Relaxed structures: I-42d AgInTe2(001) on C2/c Y2SiO5(10-1)

2 cells of AgInTe2(001) on 1 of Y2SiO5(10-1), with [010] along [010]; the film is strained by +3.2% and −3.9% in the plane and +0.8% along its normal. The learned potential PET-MAD placed the film on the substrate, for up to three pairs of terminations. DFT then relaxed up to 6 Å on each side of the interface, with the rest of the substrate held and the rest of the film rigid, and the same atoms of each slab alone.

The strained slab of I-42d AgInTe2(001) alone (14 Ag, 14 In and 28 Te atoms), relaxed in r2SCAN+rVV10:
56
Lattice="6.704 0 0 0 12.4875 0 0 0 36" pbc="T T F"
Te 0.341 3.95 6.508
Te 0.341 10.194 6.508
Ag 5.165 3.532 8.348
Ag 5.165 9.775 8.348
In 1.007 5.363 8.635
In 1.007 11.606 8.636
Te 6.352 1.21 9.883
Te 6.352 7.453 9.883
Te 3.156 4.188 10.042
Te 3.156 10.432 10.042
Ag 1.353 2.609 11.567
In 4.797 5.865 11.602
Ag 1.353 8.853 11.567
In 4.797 12.109 11.602
Te 3.09 1.15 13.187
Te 6.472 4.265 13.194
Te 3.09 7.394 13.187
Te 6.472 10.509 13.194
In 4.782 2.703 14.795
Ag 1.438 5.827 14.782
In 4.782 8.947 14.795
Ag 1.438 12.071 14.782
Te 6.46 1.117 16.387
Te 3.107 4.288 16.39
Te 6.46 7.361 16.387
Te 3.107 10.532 16.39
In 1.429 2.705 17.985
Ag 4.779 5.833 17.987
In 1.429 8.949 17.985
Ag 4.779 12.076 17.987
Te 3.12 1.143 19.589
Te 6.442 4.272 19.582
Te 3.12 7.387 19.589
Te 6.442 10.516 19.582
Ag 4.79 2.705 21.177
In 1.43 5.825 21.19
Ag 4.79 8.949 21.177
In 1.43 12.069 21.19
Te 6.459 1.166 22.784
Te 3.108 4.239 22.782
Te 6.459 7.41 22.784
Te 3.108 10.483 22.782
Ag 1.231 2.889 24.386
In 4.834 5.807 24.361
Ag 1.231 9.133 24.386
In 4.834 12.051 24.361
Te 3.004 1.146 25.799
Te 3.004 7.39 25.799
Te 6.467 4.416 26.185
Te 6.467 10.659 26.185
In 4.268 3.123 27.326
In 4.268 9.367 27.326
Ag 2.381 5.507 27.619
Ag 2.381 11.751 27.619
Te 2.854 3.704 29.499
Te 2.854 9.948 29.499

The interface (14 Ag, 14 In, 80 O, 16 Si, 28 Te and 32 Y atoms), relaxed in r2SCAN+rVV10:
184
Lattice="6.704 0 0 0 12.4875 0 0 0 56" pbc="T T F"
O 3.948 6.205 6.544
O 6.107 12.444 6.546
O 1.373 5.324 6.983
O 1.976 11.562 6.98
Y 5.904 5.537 7.131
Y 4.15 11.778 7.127
Si 2.784 5.902 7.612
Si 0.568 12.144 7.613
O 6 3.556 7.737
O 4.055 9.799 7.738
Y 1.461 3.179 8.244
Y 1.892 9.421 8.244
O 0.897 0.965 8.552
O 3.217 4.616 8.552
O 2.464 7.208 8.554
O 0.14 10.86 8.559
O 5.678 5.846 9.27
O 4.377 12.091 9.266
O 3.307 2.072 9.385
O 0.044 8.314 9.386
Y 4.96 3.655 9.664
Y 5.098 9.901 9.664
Si 3.933 0.823 10.216
O 0.611 3.321 10.175
Si 6.122 7.066 10.22
O 2.741 9.565 10.175
Y 0.798 1.146 10.842
Y 2.554 7.391 10.843
O 5.234 1.468 10.976
O 4.821 7.712 10.978
O 2.868 0.327 11.336
O 0.482 6.572 11.342
O 2.921 5.271 11.578
O 0.429 11.515 11.577
O 5.29 4.165 11.98
O 4.766 10.408 11.98
Y 0.849 4.43 12.053
Y 2.503 10.674 12.053
Si 3.963 4.789 12.724
Si 6.093 11.032 12.724
O 0.649 2.274 12.795
O 2.703 8.518 12.795
Y 5.062 1.943 13.276
Y 4.994 8.187 13.276
O 3.344 3.474 13.467
O 0.009 9.718 13.467
O 4.334 6.005 13.717
O 5.722 12.249 13.717
O 0.982 4.715 14.305
O 2.37 10.959 14.305
O 3.361 1.002 14.555
O 6.695 7.246 14.555
Y 1.642 2.533 14.746
Y 1.71 8.777 14.746
O 6.055 2.202 15.227
O 4.001 8.446 15.227
Si 0.611 5.932 15.298
Si 2.741 12.175 15.298
Y 5.855 0.046 15.969
O 1.414 0.312 16.042
Y 4.201 6.29 15.969
O 1.938 6.556 16.042
O 6.266 5.444 16.444
O 3.79 11.688 16.444
O 3.79 4.157 16.644
O 6.266 10.4 16.644
O 1.414 3.046 17.047
O 1.938 9.289 17.047
Y 5.855 3.311 17.119
Y 4.201 9.555 17.119
Si 2.741 3.669 17.791
Si 0.611 9.913 17.791
O 6.055 1.155 17.862
O 4.001 7.399 17.862
Y 1.642 0.824 18.342
Y 1.71 7.068 18.342
O 3.361 2.355 18.533
O 6.695 8.599 18.533
O 2.37 4.886 18.784
O 0.982 11.13 18.784
O 5.722 3.596 19.371
O 4.334 9.84 19.371
O 0.009 6.127 19.622
O 3.344 12.37 19.622
Y 5.062 1.414 19.813
Y 4.994 7.658 19.813
O 0.649 1.083 20.293
O 2.703 7.327 20.293
Si 6.093 4.812 20.364
Si 3.963 11.056 20.364
Y 2.535 5.166 21.04
Y 0.845 11.419 21.026
O 4.784 5.437 21.128
O 5.281 11.65 21.136
O 0.466 4.313 21.475
O 2.896 10.547 21.478
O 2.876 2.901 21.643
O 0.469 9.333 21.802
O 5.252 1.816 22.074
O 4.806 8.173 22.148
Y 0.791 2.209 22.193
Y 2.531 8.44 22.252
Si 3.967 2.518 22.77
O 0.63 0.063 22.901
O 2.755 6.293 22.916
Si 6.12 8.792 22.91
Y 5.024 5.964 23.487
Y 5.047 12.174 23.48
O 4.378 3.827 23.594
O 0.1 7.503 23.624
O 3.46 1.442 23.891
O 5.718 9.945 23.977
O 3.246 11.233 24.436
O 0.935 2.472 24.473
O 0.093 4.974 24.455
O 2.69 8.611 24.625
Y 1.503 0.211 24.871
Y 1.782 6.424 24.874
Si 0.384 3.692 25.413
O 3.874 5.681 25.413
Si 2.836 10.008 25.434
O 6.049 12.27 25.398
Y 3.752 3.444 25.659
Y 6.025 10.307 26.136
O 1.449 10.597 26.059
O 5.803 3.268 26.307
O 1.686 4.276 26.286
O 3.863 10.014 26.748
Te 0.2 7.349 27.334
Ag 4.342 6.221 27.448
Te 2.28 1.369 27.545
Ag 6.253 1.679 28.099
In 1.818 5.351 28.344
In 2.933 11.28 28.343
Te 0.968 9.88 29.727
Te 4.669 0.4 29.945
Te 3.966 6.692 30.038
Te 0.788 3.504 30.085
Ag 2.887 2.052 31.459
In 6 5.363 31.523
Ag 2.559 8.626 31.596
In 6.285 11.403 31.605
Te 4.429 3.702 33.146
Te 4.429 9.946 33.146
Te 1.107 0.587 33.153
Te 1.107 6.831 33.153
Ag 2.776 5.269 34.741
Ag 2.776 11.512 34.741
In 6.121 2.149 34.754
In 6.121 8.393 34.754
Te 4.445 0.564 36.348
Te 1.095 3.735 36.346
Te 4.445 6.808 36.348
Te 1.095 9.979 36.346
In 2.768 2.147 37.943
Ag 6.117 5.263 37.946
In 2.768 8.391 37.943
Ag 6.117 11.507 37.946
Te 1.077 0.58 39.54
Te 4.459 3.709 39.548
Te 1.077 6.824 39.54
Te 4.459 9.953 39.548
Ag 6.128 2.147 41.136
In 2.769 5.271 41.148
Ag 6.128 8.39 41.136
In 2.769 11.514 41.148
Te 4.447 0.613 42.741
Te 1.093 3.686 42.743
Te 4.447 6.857 42.741
Te 1.093 9.929 42.743
Ag 2.57 1.963 44.344
In 6.173 5.289 44.32
Ag 2.57 8.206 44.344
In 6.173 11.532 44.32
Te 4.343 3.706 45.758
Te 4.343 9.95 45.758
Te 1.102 0.436 46.144
Te 1.102 6.68 46.144
In 5.607 1.729 47.285
In 5.607 7.973 47.285
Ag 3.72 5.588 47.578
Ag 3.72 11.832 47.578
Te 4.192 1.148 49.458
Te 4.192 7.392 49.458
